Relaxed structures from a DFT study of Al on Si's site next to interstitial Cu in Si (Fd-3m)

They can include metastable forms and reference structures, such as a clean host or a free molecule. Learned potentials proposed many of the starting structures, and made any amorphous part.

A periodic cell (AlCuSi255), relaxed in HSE06:
257
Lattice="-10.8781 10.8781 10.8781 10.8781 -10.8781 10.8781 10.8781 10.8781 -10.8781" pbc="T T T"
Si 10.879 8.164 -8.164
Si 8.171 10.882 -8.149
Si 9.533 6.796 -6.796
Si 6.827 9.544 -6.77
Si 5.4 5.389 -5.389
Si 10.883 5.432 -5.432
Si 8.208 8.197 -5.389
Si 5.448 10.882 -5.426
Si 9.522 4.075 -4.075
Si 14.957 4.093 -4.093
Si 6.801 6.796 -4.064
Si 12.242 6.801 -4.079
Si 6.794 12.251 -4.072
Si 4.051 4.036 -4.036
Si 9.561 9.546 -4.036
Si 5.441 2.7 -2.7
Si 10.881 2.716 -2.716
Si 16.317 2.74 -2.74
Si 8.165 5.432 -2.714
Si 13.599 5.441 -2.721
Si 5.433 8.164 -2.719
Si 10.897 8.156 -2.7
Si 2.719 10.878 -2.72
Si 8.154 10.89 -2.711
Si 5.439 13.607 -2.712
Si 2.722 16.318 -2.724
Si 9.513 1.361 -1.361
Si 14.955 1.391 -1.391
Si 20.393 1.358 -1.358
Si 1.354 4.077 -1.355
Si 6.796 4.079 -1.356
Si 12.237 4.084 -1.361
Si 4.078 6.798 -1.359
Si 9.518 6.801 -1.355
Si 6.799 9.519 -1.359
Si 4.08 12.239 -1.361
Si 1.364 14.955 -1.365
Si 4.076 1.348 -1.348
Si -0.001 0 0
Si 5.44 -0.006 0.006
Si 10.872 0.003 -0.003
Si 16.307 0.04 -0.04
Si 2.718 2.719 0.003
Si 8.156 2.721 0.002
Si 13.594 2.725 -0.003
Si 19.033 2.716 0.004
Si -0.004 5.44 0.003
Si 5.437 5.44 0.002
Si 10.877 5.441 0.002
Si 2.718 8.159 0
Si 8.157 8.16 0.002
Si 0 10.876 -0.001
Si 5.438 10.879 0
Si 2.722 13.597 -0.001
Si 14.839 -1.242 1.242
Si -1.317 14.914 1.332
Si 4.078 -1.362 1.362
Si 9.518 -1.359 1.359
Si 20.394 -1.358 1.358
Si 1.358 1.36 1.361
Si 6.798 1.359 1.362
Si 12.206 1.391 1.358
Si 17.674 1.353 1.363
Si 4.078 4.079 1.361
Si 9.504 4.093 1.36
Si 14.957 4.079 1.359
Si 1.359 6.799 1.359
Si 6.794 6.803 1.361
Si 12.238 6.799 1.362
Si -1.36 9.517 1.359
Si 4.081 9.516 1.359
Si 9.518 9.519 1.361
Si 1.371 12.226 1.357
Si 6.799 12.238 1.359
Si 4.08 14.957 1.359
Si 1.36 17.676 1.359
Al 16.204 -2.607 2.607
Si 5.44 -2.718 2.718
Si 10.879 -2.719 2.719
Si 2.719 0.001 2.719
Si 8.159 0 2.72
Si 13.557 0.04 2.71
Si 0.007 2.729 2.72
Si 5.438 2.72 2.72
Si 10.857 2.74 2.719
Si 16.317 2.718 2.719
Si -2.721 5.438 2.72
Si 2.722 5.443 2.72
Si 8.15 5.447 2.721
Si 13.597 5.438 2.72
Si -0.001 8.158 2.719
Si 5.437 8.16 2.721
Si 10.878 8.159 2.72
Si 2.725 10.872 2.721
Si 8.154 10.875 2.72
Si 0.019 13.578 2.722
Si 5.439 13.598 2.719
Si -2.67 16.267 2.681
Si 2.721 16.318 2.718
Cu 17.576 -3.979 3.979
Si 4.08 -4.075 4.075
Si 9.518 -4.079 4.079
Si 14.931 -4.108 4.108
Si 1.361 -1.359 4.08
Si 6.799 -1.361 4.078
Si 12.244 -1.363 4.076
Si -1.353 1.373 4.075
Si 4.078 1.36 4.08
Si 9.518 1.36 4.079
Si 14.96 1.353 4.076
Si -4.08 4.079 4.079
Si 1.364 4.085 4.079
Si 6.797 4.08 4.08
Si 12.237 4.079 4.079
Si -1.361 6.798 4.078
Si 4.08 6.8 4.08
Si 9.518 6.8 4.08
Si 1.36 9.517 4.079
Si 6.797 9.517 4.08
Si -1.36 12.234 4.077
Si 4.081 12.237 4.079
Si 9.512 12.233 4.079
Si -4.077 14.942 4.082
Si 1.364 14.957 4.077
Si 5.44 -5.431 5.431
Si 10.876 -5.44 5.44
Si 2.721 -2.718 5.438
Si 8.159 -2.72 5.438
Si 0.008 0.012 5.435
Si 5.439 -0.003 5.435
Si 10.881 -0.004 5.436
Si -2.719 2.722 5.44
Si 2.722 2.724 5.438
Si 8.158 2.718 5.438
Si 13.601 2.716 5.436
Si -5.439 5.438 5.438
Si 0.001 5.44 5.439
Si 5.439 5.44 5.44
Si 10.879 5.439 5.438
Si -2.728 8.157 5.431
Si 2.719 8.158 5.44
Si 8.157 8.158 5.44
Si -0.002 10.876 5.437
Si 5.439 10.878 5.44
Si 10.874 10.876 5.439
Si -2.713 13.592 5.446
Si 2.721 13.599 5.437
Si 8.157 13.596 5.439
Si 13.593 -2.729 5.452
Si 9.516 -6.799 6.799
Si 6.799 -4.078 6.798
Si 12.224 -4.075 6.806
Si 4.08 -1.359 6.799
Si 9.518 -1.36 6.797
Si 14.955 -1.358 6.796
Si 1.364 1.365 6.801
Si 6.798 1.355 6.793
Si 12.239 1.358 6.796
Si -1.36 4.081 6.799
Si 4.079 4.081 6.799
Si 9.518 4.079 6.797
Si 14.957 4.079 6.797
Si -4.081 6.798 6.798
Si 1.359 6.799 6.799
Si 6.798 6.799 6.799
Si 12.242 6.799 6.793
Si -6.8 9.517 6.799
Si -1.374 9.518 6.785
Si 4.079 9.519 6.799
Si 9.516 9.518 6.799
Si -4.082 12.234 6.799
Si 1.358 12.239 6.794
Si 6.798 12.238 6.799
Si 5.439 2.712 8.149
Si -0.021 8.159 8.138
Si 10.885 8.158 8.149
Si 10.874 -8.16 8.16
Si 8.157 -5.439 8.16
Si 13.585 -5.435 8.167
Si 5.439 -2.719 8.159
Si 10.868 -2.72 8.166
Si 2.722 0.001 8.159
Si 8.158 -0.003 8.155
Si 0.001 2.723 8.16
Si 10.879 2.718 8.155
Si -2.72 5.44 8.16
Si 2.723 5.443 8.162
Si 8.159 5.438 8.157
Si -5.44 8.158 8.159
Si 5.438 8.159 8.16
Si -8.16 10.876 8.159
Si -2.722 10.876 8.157
Si 2.716 10.881 8.153
Si 8.155 10.875 8.162
Si 6.798 -6.799 9.518
Si 4.081 -4.079 9.519
Si 9.512 -4.079 9.523
Si 1.371 -1.357 9.53
Si 6.799 -1.359 9.518
Si 12.237 -1.361 9.517
Si -1.358 1.366 9.524
Si 4.08 1.361 9.518
Si 9.52 1.355 9.513
Si -4.08 4.085 9.523
Si 1.361 4.083 9.52
Si 6.794 4.072 9.505
Si -6.8 6.799 9.518
Si -1.36 6.799 9.518
Si 4.082 6.802 9.525
Si 9.525 6.804 9.505
Si -4.08 9.517 9.519
Si 1.328 9.521 9.487
Si 6.795 9.515 9.525
Si 12.236 9.517 9.518
Si 2.679 8.168 10.838
Si 5.439 -5.44 10.878
Si 2.725 -2.721 10.884
Si 8.154 -2.72 10.881
Si 0 0.001 10.881
Si 5.438 0 10.877
Si -2.721 2.724 10.881
Si 2.719 2.72 10.878
Si 8.154 2.711 10.866
Si -5.439 5.443 10.881
Si 0.003 5.443 10.882
Si 5.448 5.426 10.874
Si 10.886 5.443 10.866
Si 8.171 8.149 10.874
Si -8.159 8.159 10.877
Si -2.719 8.158 10.878
Si 9.516 -6.799 12.238
Si 6.797 -4.08 12.239
Si 4.081 -1.359 12.24
Si 1.359 1.361 12.239
Si 6.799 1.359 12.237
Si -1.36 4.081 12.238
Si 4.077 4.082 12.236
Si -4.079 6.8 12.239
Si 1.366 6.802 12.241
Si 6.827 6.77 12.212
Si 5.437 -2.721 13.596
Si 2.718 0 13.597
Si 8.157 -0.002 13.596
Si -0.01 2.712 13.598
Si 5.433 2.719 13.592
Si -2.719 5.44 13.598
Si 2.715 5.426 13.607
Si 4.08 -4.08 14.956
Si 1.359 -1.359 14.958
Si 6.794 -1.361 14.953
Si 4.078 1.359 14.958
Si -4.079 4.08 14.956
Si 1.346 4.072 14.953
Si 2.722 -2.72 16.313
Si 5.437 -0.002 16.316
Si 2.707 2.711 16.313
Si 1.354 1.355 17.679

A periodic cell (AlCuSi255), relaxed in DD-r2SCAN (8.5% exact exchange):
257
Lattice="-10.8755 10.8755 10.8755 10.8755 -10.8755 10.8755 10.8755 10.8755 -10.8755" pbc="T T T"
Si 10.875 8.161 -8.161
Si 8.168 10.877 -8.147
Si 9.529 6.794 -6.793
Si 6.824 9.537 -6.769
Si 5.404 5.392 -5.391
Si 10.88 5.43 -5.43
Si 8.201 8.189 -5.392
Si 5.447 10.878 -5.425
Si 9.52 4.074 -4.073
Si 14.953 4.091 -4.091
Si 6.8 6.794 -4.063
Si 12.238 6.799 -4.077
Si 6.792 12.247 -4.071
Si 4.053 4.039 -4.038
Si 9.554 9.54 -4.039
Si 5.439 2.701 -2.7
Si 10.878 2.715 -2.715
Si 16.312 2.739 -2.738
Si 8.163 5.43 -2.713
Si 13.595 5.44 -2.719
Si 5.432 8.162 -2.718
Si 10.892 8.154 -2.701
Si 2.718 10.876 -2.718
Si 8.152 10.886 -2.711
Si 5.437 13.603 -2.712
Si 2.72 16.314 -2.722
Si 9.51 1.36 -1.359
Si 14.951 1.39 -1.39
Si 20.388 1.358 -1.357
Si 1.353 4.076 -1.354
Si 6.794 4.078 -1.355
Si 12.233 4.083 -1.36
Si 4.077 6.796 -1.358
Si 9.516 6.8 -1.355
Si 6.797 9.516 -1.358
Si 4.079 12.236 -1.36
Si 1.363 14.951 -1.364
Si 4.074 1.349 -1.348
Si -0.001 0 0
Si 5.438 -0.006 0.006
Si 10.869 0.003 -0.002
Si 16.302 0.039 -0.039
Si 2.717 2.718 0.003
Si 8.153 2.72 0.003
Si 13.59 2.724 -0.002
Si 19.028 2.715 0.004
Si -0.005 5.438 0.003
Si 5.435 5.439 0.003
Si 10.873 5.44 0.003
Si 16.312 5.436 0.001
Si 2.717 8.157 0
Si 8.155 8.158 0.003
Si 0 10.873 0
Si 5.436 10.876 0
Si 2.721 13.593 0
Si 14.836 -1.243 1.244
Si -1.321 14.914 1.336
Si 4.076 -1.362 1.362
Si 9.516 -1.359 1.36
Si 20.389 -1.358 1.358
Si 1.357 1.36 1.361
Si 6.796 1.359 1.362
Si 12.203 1.39 1.358
Si 17.669 1.352 1.363
Si 4.077 4.078 1.361
Si 9.502 4.092 1.36
Si 14.953 4.078 1.36
Si 1.358 6.797 1.36
Si 6.792 6.802 1.361
Si 12.235 6.798 1.362
Si -1.36 9.515 1.36
Si 4.079 9.514 1.359
Si 9.515 9.517 1.361
Si 1.369 12.224 1.357
Si 6.797 12.235 1.359
Si 4.079 14.954 1.359
Si 1.359 17.672 1.36
Al 16.2 -2.607 2.607
Si 5.438 -2.718 2.718
Si 10.876 -2.719 2.72
Si 2.717 0 2.719
Si 8.157 0 2.72
Si 13.554 0.04 2.71
Si 0.006 2.727 2.719
Si 5.436 2.719 2.72
Si 10.854 2.739 2.72
Si 16.312 2.717 2.719
Si -2.721 5.437 2.72
Si 2.72 5.441 2.72
Si 8.147 5.446 2.721
Si 13.594 5.437 2.72
Si -0.001 8.156 2.719
Si 5.435 8.158 2.721
Si 10.874 8.157 2.72
Si 2.723 10.87 2.72
Si 8.152 10.873 2.72
Si 0.017 13.577 2.722
Si 5.438 13.594 2.719
Si -2.674 16.267 2.687
Si 2.72 16.314 2.718
Cu 17.564 -3.976 3.974
Si 4.078 -4.074 4.075
Si 9.516 -4.078 4.079
Si 14.932 -4.107 4.107
Si 1.359 -1.36 4.08
Si 6.797 -1.36 4.078
Si 12.241 -1.363 4.076
Si -1.354 1.371 4.074
Si 4.077 1.359 4.079
Si 9.515 1.359 4.079
Si 14.956 1.352 4.076
Si -4.08 4.078 4.078
Si 1.363 4.084 4.078
Si 6.795 4.079 4.08
Si 12.234 4.078 4.079
Si -1.361 6.796 4.078
Si 4.078 6.799 4.08
Si 9.515 6.798 4.08
Si 1.359 9.514 4.079
Si 6.795 9.515 4.08
Si -1.36 12.231 4.077
Si 4.079 12.234 4.078
Si 9.51 12.231 4.078
Si -4.076 14.939 4.083
Si 1.362 14.953 4.077
Si 5.439 -5.43 5.43
Si 10.873 -5.438 5.439
Si 2.72 -2.718 5.437
Si 8.156 -2.719 5.438
Si 0.006 0.01 5.434
Si 5.437 -0.003 5.435
Si 10.878 -0.004 5.435
Si -2.719 2.72 5.439
Si 2.72 2.722 5.438
Si 8.156 2.717 5.438
Si 13.597 2.715 5.435
Si -5.439 5.437 5.438
Si 0 5.438 5.438
Si 5.437 5.438 5.439
Si 10.876 5.438 5.438
Si -2.728 8.155 5.43
Si 2.718 8.156 5.439
Si 8.155 8.156 5.439
Si -0.002 10.874 5.436
Si 5.437 10.875 5.439
Si 10.871 10.873 5.438
Si -2.713 13.589 5.446
Si 2.72 13.596 5.436
Si 8.155 13.593 5.438
Si 13.591 -2.729 5.451
Si 9.513 -6.797 6.798
Si 6.797 -4.078 6.797
Si 12.222 -4.074 6.805
Si 4.079 -1.359 6.798
Si 9.516 -1.36 6.796
Si 14.951 -1.358 6.796
Si 1.363 1.364 6.8
Si 6.796 1.355 6.793
Si 12.235 1.358 6.795
Si -1.36 4.08 6.798
Si 4.077 4.08 6.798
Si 9.515 4.078 6.796
Si 14.953 4.078 6.796
Si -4.08 6.796 6.797
Si 1.358 6.797 6.798
Si 6.796 6.797 6.799
Si 12.238 6.798 6.793
Si -6.799 9.515 6.798
Si -1.374 9.516 6.785
Si 4.077 9.516 6.798
Si 9.513 9.516 6.798
Si -4.082 12.231 6.799
Si 1.358 12.236 6.793
Si 6.796 12.235 6.798
Si 5.437 2.712 8.149
Si -0.021 8.157 8.137
Si 10.881 8.156 8.149
Si 10.871 -8.158 8.158
Si 8.155 -5.438 8.159
Si 13.583 -5.434 8.165
Si 5.437 -2.719 8.157
Si 10.866 -2.719 8.164
Si 2.72 0 8.158
Si 8.155 -0.002 8.154
Si 0 2.722 8.158
Si 10.876 2.717 8.154
Si -2.719 5.438 8.158
Si 2.721 5.441 8.161
Si 8.156 5.437 8.156
Si -5.439 8.156 8.157
Si 5.437 8.156 8.159
Si -8.158 10.873 8.158
Si -2.722 10.874 8.156
Si 2.715 10.879 8.152
Si 8.152 10.872 8.161
Si 6.796 -6.798 9.516
Si 4.079 -4.078 9.517
Si 9.51 -4.078 9.521
Si 1.369 -1.357 9.527
Si 6.796 -1.359 9.517
Si 12.233 -1.36 9.515
Si -1.358 1.364 9.521
Si 4.078 1.36 9.516
Si 9.517 1.355 9.512
Si -4.08 4.083 9.521
Si 1.36 4.081 9.518
Si 6.791 4.071 9.505
Si -6.799 6.797 9.517
Si -1.36 6.797 9.517
Si 4.08 6.8 9.524
Si 9.522 6.802 9.505
Si -4.08 9.514 9.518
Si 1.328 9.518 9.486
Si 6.793 9.513 9.524
Si 12.233 9.515 9.516
Si 2.678 8.167 10.837
Si 2.723 -2.72 10.882
Si 8.152 -2.719 10.879
Si 0 0.001 10.878
Si 5.436 0 10.876
Si -2.72 2.722 10.878
Si 2.718 2.718 10.876
Si 8.152 2.711 10.866
Si -5.438 5.441 10.879
Si 0.003 5.441 10.88
Si 5.446 5.425 10.874
Si 10.882 5.441 10.865
Si 8.168 8.147 10.874
Si -8.158 8.157 10.875
Si -2.719 8.156 10.876
Si 9.513 -6.798 12.236
Si 6.795 -4.079 12.236
Si 4.079 -1.359 12.238
Si 1.358 1.36 12.237
Si 6.797 1.358 12.235
Si -1.36 4.08 12.236
Si 4.076 4.08 12.234
Si -4.078 6.798 12.237
Si 1.365 6.8 12.239
Si 6.824 6.769 12.214
Si 5.435 -2.72 13.593
Si 2.717 0 13.595
Si 8.154 -0.002 13.594
Si -0.009 2.712 13.595
Si 5.431 2.718 13.59
Si -2.719 5.438 13.595
Si 2.716 5.425 13.605
Si 1.347 4.072 14.95
Si 4.078 -4.079 14.953
Si 1.358 -1.359 14.955
Si 6.792 -1.361 14.95
Si 4.077 1.358 14.955
Si -4.078 4.078 14.953
Si 2.721 -2.719 16.311
Si 5.435 -0.002 16.313
Si 2.707 2.712 16.31
Si 1.353 1.355 17.676

A periodic cell (AlCuSi255), relaxed in r2SCAN:
257
Lattice="-10.8885 10.8885 10.8885 10.8885 -10.8885 10.8885 10.8885 10.8885 -10.8885" pbc="T T T"
Si 10.888 8.171 -8.171
Si 8.177 10.89 -8.156
Si 9.54 6.802 -6.801
Si 6.832 9.546 -6.778
Si 6.804 14.971 -6.805
Si 5.412 5.399 -5.399
Si 10.893 5.437 -5.436
Si 8.21 8.197 -5.4
Si 5.453 10.89 -5.432
Si 9.531 4.078 -4.078
Si 14.971 4.096 -4.096
Si 6.808 6.802 -4.069
Si 12.252 6.807 -4.082
Si 6.799 12.261 -4.076
Si 4.058 4.044 -4.043
Si 9.565 9.551 -4.044
Si 5.445 2.704 -2.704
Si 10.891 2.719 -2.718
Si 16.331 2.742 -2.742
Si 8.173 5.437 -2.716
Si 13.611 5.446 -2.723
Si 5.438 8.171 -2.721
Si 10.905 8.164 -2.704
Si 2.721 10.889 -2.721
Si 8.161 10.899 -2.715
Si 5.444 13.619 -2.715
Si 2.723 16.333 -2.725
Si 9.521 1.362 -1.361
Si 14.968 1.392 -1.391
Si 20.412 1.359 -1.359
Si 1.355 4.081 -1.356
Si 6.802 4.083 -1.356
Si 12.248 4.088 -1.361
Si 4.082 6.804 -1.36
Si 9.527 6.808 -1.357
Si 6.805 9.528 -1.36
Si 4.083 12.25 -1.362
Si 1.364 14.969 -1.365
Si 4.079 1.35 -1.35
Si -0.001 0 0
Si 5.444 -0.006 0.006
Si 10.882 0.003 -0.002
Si 16.322 0.039 -0.039
Si 2.72 2.721 0.003
Si 8.163 2.723 0.003
Si 13.606 2.728 -0.003
Si 19.05 2.718 0.004
Si -0.005 5.445 0.003
Si 5.442 5.445 0.003
Si 10.886 5.446 0.002
Si 16.332 5.443 0.001
Si 2.72 8.167 0
Si 8.164 8.168 0.002
Si 0 10.886 0
Si 5.443 10.889 0
Si 2.724 13.61 0
Si 14.854 -1.245 1.245
Si -1.323 14.933 1.338
Si 4.081 -1.363 1.364
Si 9.527 -1.361 1.362
Si 20.413 -1.36 1.36
Si 1.359 1.362 1.363
Si 6.804 1.36 1.364
Si 12.218 1.392 1.359
Si 17.69 1.354 1.365
Si 4.082 4.083 1.363
Si 9.513 4.097 1.362
Si 14.97 4.082 1.361
Si 1.36 6.805 1.361
Si 6.8 6.81 1.363
Si 12.249 6.806 1.364
Si -1.362 9.526 1.361
Si 4.084 9.525 1.361
Si 9.526 9.528 1.363
Si 1.371 12.239 1.359
Si 6.805 12.249 1.361
Si 4.083 14.972 1.361
Si 1.361 17.693 1.361
Al 16.22 -2.61 2.61
Si 5.444 -2.721 2.721
Si 10.889 -2.722 2.723
Si 2.721 0 2.722
Si 8.167 0 2.723
Si 13.57 0.04 2.713
Si 0.005 2.73 2.723
Si 5.443 2.722 2.724
Si 10.867 2.742 2.723
Si 16.332 2.72 2.723
Si -2.724 5.443 2.723
Si 2.724 5.448 2.723
Si 13.61 5.443 2.723
Si 8.157 5.452 2.725
Si -0.001 8.165 2.722
Si 5.442 8.168 2.724
Si 10.887 8.167 2.723
Si 2.727 10.883 2.724
Si 8.162 10.886 2.723
Si 0.017 13.593 2.725
Si 5.444 13.61 2.722
Si -2.679 16.288 2.692
Si 2.723 16.334 2.721
Cu 17.585 -3.981 3.979
Si 4.083 -4.079 4.079
Si 9.527 -4.083 4.083
Si 14.952 -4.111 4.111
Si 1.361 -1.361 4.085
Si 6.805 -1.362 4.083
Si 12.256 -1.365 4.081
Si -1.356 1.372 4.079
Si 4.082 1.361 4.084
Si 9.527 1.361 4.084
Si 14.974 1.354 4.081
Si 1.364 4.088 4.083
Si 6.803 4.083 4.085
Si 12.248 4.083 4.084
Si -1.362 6.804 4.083
Si 4.083 6.806 4.085
Si 9.526 6.806 4.085
Si 1.361 9.525 4.083
Si 6.803 9.526 4.084
Si -1.362 12.245 4.081
Si 4.084 12.249 4.083
Si 9.521 12.245 4.083
Si -4.081 14.958 4.087
Si 1.364 14.971 4.081
Si 5.445 -5.436 5.437
Si 10.886 -5.445 5.445
Si 2.723 -2.721 5.444
Si 8.166 -2.722 5.444
Si 0.006 0.01 5.441
Si 5.443 -0.003 5.442
Si 10.891 -0.004 5.442
Si -2.723 2.724 5.445
Si 2.723 2.725 5.444
Si 8.165 2.721 5.444
Si 13.613 2.718 5.442
Si -5.445 5.443 5.444
Si 0 5.445 5.445
Si 5.443 5.445 5.446
Si 10.889 5.444 5.444
Si -2.731 8.164 5.437
Si 2.721 8.166 5.446
Si 8.165 8.166 5.446
Si -0.002 10.886 5.443
Si 5.443 10.888 5.446
Si 10.884 10.886 5.444
Si 2.723 13.612 5.443
Si 8.165 13.609 5.445
Si 13.608 -2.732 5.457
Si -2.716 13.605 5.452
Si 9.525 -6.805 6.806
Si 6.805 -4.082 6.806
Si 12.237 -4.078 6.812
Si 4.083 -1.361 6.806
Si 9.527 -1.361 6.804
Si 14.969 -1.359 6.804
Si 1.364 1.366 6.808
Si 6.804 1.357 6.801
Si 12.25 1.359 6.803
Si -1.362 4.084 6.806
Si 4.082 4.085 6.807
Si 9.527 4.083 6.805
Si 14.971 4.083 6.804
Si -4.085 6.804 6.806
Si 1.36 6.805 6.806
Si 6.804 6.806 6.807
Si 12.253 6.806 6.801
Si -6.807 9.526 6.806
Si -1.376 9.527 6.793
Si 4.082 9.527 6.807
Si 9.525 9.527 6.806
Si -4.087 12.246 6.806
Si 6.804 12.249 6.806
Si 1.359 12.25 6.801
Si -0.021 8.166 8.147
Si 10.884 -8.168 8.168
Si 8.165 -5.445 8.168
Si 13.599 -5.44 8.174
Si 5.444 -2.722 8.167
Si 10.879 -2.722 8.173
Si 2.724 0.001 8.168
Si 8.165 -0.002 8.164
Si 0 2.725 8.168
Si 5.443 2.716 8.159
Si 10.889 2.721 8.164
Si -2.723 5.445 8.168
Si 2.725 5.447 8.171
Si 8.166 5.444 8.165
Si -5.445 8.166 8.167
Si 5.443 8.166 8.169
Si 10.894 8.166 8.159
Si -8.168 10.886 8.168
Si -2.725 10.887 8.166
Si 2.718 10.891 8.161
Si 8.162 10.884 8.171
Si 6.804 -6.806 9.528
Si 4.084 -4.083 9.529
Si 9.521 -4.083 9.532
Si 1.371 -1.358 9.539
Si 6.805 -1.361 9.528
Si 12.248 -1.362 9.527
Si -1.36 1.366 9.532
Si 4.083 1.362 9.527
Si 9.529 1.357 9.523
Si -4.085 4.088 9.532
Si 1.362 4.086 9.53
Si 6.799 4.077 9.517
Si -6.807 6.805 9.528
Si -1.362 6.805 9.528
Si 4.086 6.808 9.535
Si 9.533 6.81 9.516
Si -4.085 9.525 9.529
Si 1.329 9.53 9.497
Si 6.801 9.524 9.535
Si 12.247 9.526 9.527
Si 2.681 8.176 10.849
Si 2.727 -2.723 10.895
Si 8.162 -2.722 10.892
Si 0 0.001 10.891
Si 5.443 0 10.889
Si -2.724 2.725 10.891
Si 2.721 2.722 10.889
Si 8.161 2.715 10.879
Si -5.445 5.448 10.892
Si 0.003 5.447 10.893
Si 5.453 5.432 10.888
Si 10.894 5.448 10.879
Si -8.168 8.167 10.888
Si -2.722 8.166 10.889
Si 8.177 8.157 10.888
Si 4.081 4.085 12.249
Si 6.831 6.778 12.231
Si 9.524 -6.806 12.25
Si 6.803 -4.084 12.251
Si 4.084 -1.36 12.252
Si 1.359 1.362 12.251
Si 6.805 1.36 12.25
Si -1.362 4.085 12.25
Si -4.083 6.807 12.251
Si 1.367 6.808 12.254
Si 5.442 -2.723 13.61
Si 2.72 0 13.611
Si 8.164 -0.002 13.61
Si -0.009 2.716 13.611
Si 5.438 2.722 13.606
Si -2.722 5.445 13.611
Si 2.72 5.432 13.621
Si 4.083 -4.084 14.971
Si 1.36 -1.361 14.973
Si 6.8 -1.362 14.968
Si 4.082 1.36 14.973
Si -4.083 4.083 14.971
Si 1.348 4.077 14.967
Si 2.724 -2.722 16.33
Si 5.442 -0.002 16.332
Si 2.711 2.715 16.329
Si 1.355 1.357 17.697
